Relaxed structures: P21/c ZnAs2(100) on P4/nmm NdSF(001)

1 cell of ZnAs2(100) on 4 of NdSF(001), with [001] along [100]; the film is strained by +2.8% and −1.4% in the plane and −0.5% along its normal. The learned potential PET-MAD placed the film on the substrate, for up to three pairs of terminations. DFT then relaxed up to 6 Å on each side of the interface, with the rest of the substrate held and the rest of the film rigid, and the same atoms of each slab alone.

The interface (48 As, 24 F, 24 Nd, 24 S and 24 Zn atoms), relaxed in r2SCAN+rVV10:
144
Lattice="7.8641 0 0 0 7.8641 0 0 0 60.48" pbc="T T F"
S 1.971 3.931 6.888
S 5.903 3.931 6.888
S 1.971 7.863 6.888
S 5.903 7.863 6.888
Nd 0.005 1.96 7.841
Nd 3.938 1.96 7.841
Nd 0.005 5.892 7.841
Nd 3.938 5.892 7.841
F 1.969 1.962 9.499
F 5.901 1.962 9.499
F 0.007 3.928 9.5
F 3.939 3.928 9.5
F 1.969 5.894 9.499
F 5.901 5.894 9.499
F 0.007 7.86 9.5
F 3.939 7.86 9.5
Nd 1.966 3.93 11.14
Nd 5.898 3.93 11.14
Nd 1.966 7.862 11.14
Nd 5.898 7.862 11.14
S 0 1.966 12.037
S 3.932 1.966 12.037
S 0 5.898 12.037
S 3.932 5.898 12.037
S 1.966 0 14.09
S 5.898 0 14.09
S 1.966 3.932 14.09
S 5.898 3.932 14.09
Nd 0 1.966 14.94
Nd 3.932 1.966 14.94
Nd 0 5.898 14.94
Nd 3.932 5.898 14.94
F 0 0 16.513
F 3.932 0 16.513
F 1.966 1.966 16.513
F 5.898 1.966 16.513
F 0 3.932 16.513
F 3.932 3.932 16.513
F 1.966 5.898 16.513
F 5.898 5.898 16.513
Nd 1.966 0 18.085
Nd 5.898 0 18.085
Nd 1.966 3.932 18.085
Nd 5.898 3.932 18.085
S 0 1.966 18.936
S 3.932 1.966 18.936
S 0 5.898 18.936
S 3.932 5.898 18.936
S 1.966 0 20.988
S 5.898 0 20.988
S 1.966 3.932 20.988
S 5.898 3.932 20.988
Nd 0.002 1.966 21.845
Nd 3.934 1.966 21.845
Nd 0.003 5.898 21.855
Nd 3.934 5.898 21.855
F 0.006 0.004 23.433
F 3.936 0.005 23.433
F 1.971 1.965 23.43
F 5.904 1.966 23.43
F 0.004 3.926 23.433
F 3.938 3.926 23.433
F 1.972 5.897 23.433
F 5.904 5.898 23.433
Nd 5.906 0.017 24.945
Nd 1.974 3.913 24.946
Nd 1.975 0.017 25.076
Nd 5.907 3.913 25.078
S 0.011 5.895 25.937
S 3.943 5.899 25.936
S 0.009 1.965 25.97
S 3.941 1.965 25.97
As 5.904 4.448 28.288
As 1.976 7.339 28.285
Zn 1.955 4.97 28.729
Zn 5.891 6.816 28.734
As 3.957 3.959 29.674
As 7.824 3.994 29.724
As 0.031 7.824 29.676
As 3.894 7.79 29.725
Zn 3.936 1.963 31.122
Zn 7.857 1.957 31.12
As 3.913 5.851 31.249
As 7.86 5.933 31.25
As 5.896 1.918 32.496
As 1.962 1.999 32.481
Zn 5.885 5.905 32.625
Zn 1.953 5.882 32.662
As 1.905 0.111 34.018
As 5.882 3.838 34.011
As 5.896 0.052 34.06
As 2.002 3.839 34.059
As 3.902 0.609 35.363
Zn 7.841 0.804 35.406
Zn 3.954 3.121 35.401
As 7.849 3.316 35.364
As 3.927 4.54 37.399
Zn 7.816 4.736 37.36
Zn 3.932 7.054 37.36
As 0.012 7.245 37.399
As 1.906 4.018 38.703
As 2.005 7.745 38.749
As 5.88 7.796 38.703
As 5.895 4.014 38.751
Zn 5.879 1.949 40.127
Zn 1.963 1.968 40.102
As 1.942 5.857 40.287
As 5.891 5.932 40.272
As 3.915 1.917 41.492
As 7.858 1.994 41.477
Zn 3.923 5.902 41.632
Zn 7.842 5.887 41.664
As 7.8 0.111 43.017
As 3.913 3.838 43.01
As 3.926 0.052 43.06
As 0.032 3.839 43.058
As 1.932 0.609 44.363
Zn 5.871 0.804 44.406
Zn 1.985 3.121 44.401
As 5.88 3.316 44.364
As 1.958 4.54 46.398
Zn 5.847 4.736 46.359
Zn 1.962 7.054 46.359
As 5.907 7.245 46.398
As 7.801 4.018 47.702
As 0.036 7.745 47.748
As 3.911 7.796 47.702
As 3.926 4.014 47.751
Zn 3.929 1.942 49.086
Zn 7.86 1.978 49.057
As 3.914 5.932 49.284
As 7.843 5.854 49.3
As 1.956 1.919 50.448
As 5.899 2.004 50.449
Zn 1.951 5.903 50.658
Zn 5.873 5.893 50.662
As 5.916 0.088 52.009
As 1.983 3.842 52.001
As 1.912 0.051 52.054
As 5.848 3.876 52.053
Zn 3.915 1.141 52.933
Zn 7.849 2.795 52.937
As 7.832 0.444 53.497
As 3.897 3.493 53.491

The strained slab of P21/c ZnAs2(100) alone (48 As and 24 Zn atoms), relaxed in r2SCAN+rVV10:
72
Lattice="7.8641 0 0 0 7.8641 0 0 0 38.4" pbc="T T F"
As 5.926 4.383 6.561
As 1.998 7.401 6.557
Zn 1.978 5.029 7.1
Zn 5.912 6.753 7.105
As 3.99 3.984 8.006
As 0.065 7.795 8.007
As 7.83 4.025 8.057
As 3.899 7.755 8.059
Zn 0.009 1.957 9.426
Zn 3.952 1.96 9.428
As 3.929 5.844 9.609
As 0.012 5.936 9.609
As 5.912 1.916 10.809
As 1.978 1.997 10.793
Zn 1.968 5.879 11.003
Zn 5.9 5.904 10.966
As 1.924 0.109 12.336
As 5.901 3.835 12.329
As 5.914 0.05 12.379
As 2.02 3.837 12.377
As 3.92 0.607 13.681
Zn 7.859 0.802 13.724
Zn 3.973 3.119 13.719
As 0.003 3.314 13.682
As 3.946 4.538 15.717
Zn 7.835 4.734 15.678
Zn 3.95 7.052 15.678
As 0.03 7.243 15.717
As 1.925 4.016 17.021
As 5.899 7.794 17.021
As 5.913 4.011 17.069
As 2.023 7.742 17.067
Zn 5.898 1.946 18.445
Zn 1.981 1.966 18.42
As 1.961 5.855 18.605
As 5.91 5.929 18.59
As 3.934 1.915 19.81
As 0.013 1.992 19.795
Zn 3.942 5.9 19.95
Zn 7.861 5.884 19.982
As 7.819 0.109 21.335
As 3.932 3.835 21.328
As 3.945 0.05 21.378
As 0.051 3.837 21.376
As 1.951 0.607 22.681
Zn 5.89 0.802 22.724
Zn 2.004 3.119 22.719
As 5.898 3.314 22.682
As 1.976 4.538 24.716
Zn 5.865 4.734 24.677
Zn 1.981 7.052 24.677
As 5.925 7.243 24.716
As 7.82 4.016 26.02
As 3.929 7.794 26.02
As 3.944 4.011 26.069
As 0.054 7.742 26.066
Zn 3.948 1.94 27.404
Zn 0.015 1.976 27.375
As 3.933 5.93 27.603
As 7.862 5.852 27.618
As 1.975 1.916 28.766
As 5.917 2.002 28.767
Zn 1.97 5.901 28.976
Zn 5.891 5.891 28.98
As 5.935 0.086 30.327
As 2.002 3.839 30.319
As 1.931 0.049 30.372
As 5.866 3.874 30.37
Zn 3.934 1.139 31.251
Zn 0.003 2.793 31.255
As 7.851 0.442 31.815
As 3.915 3.491 31.809
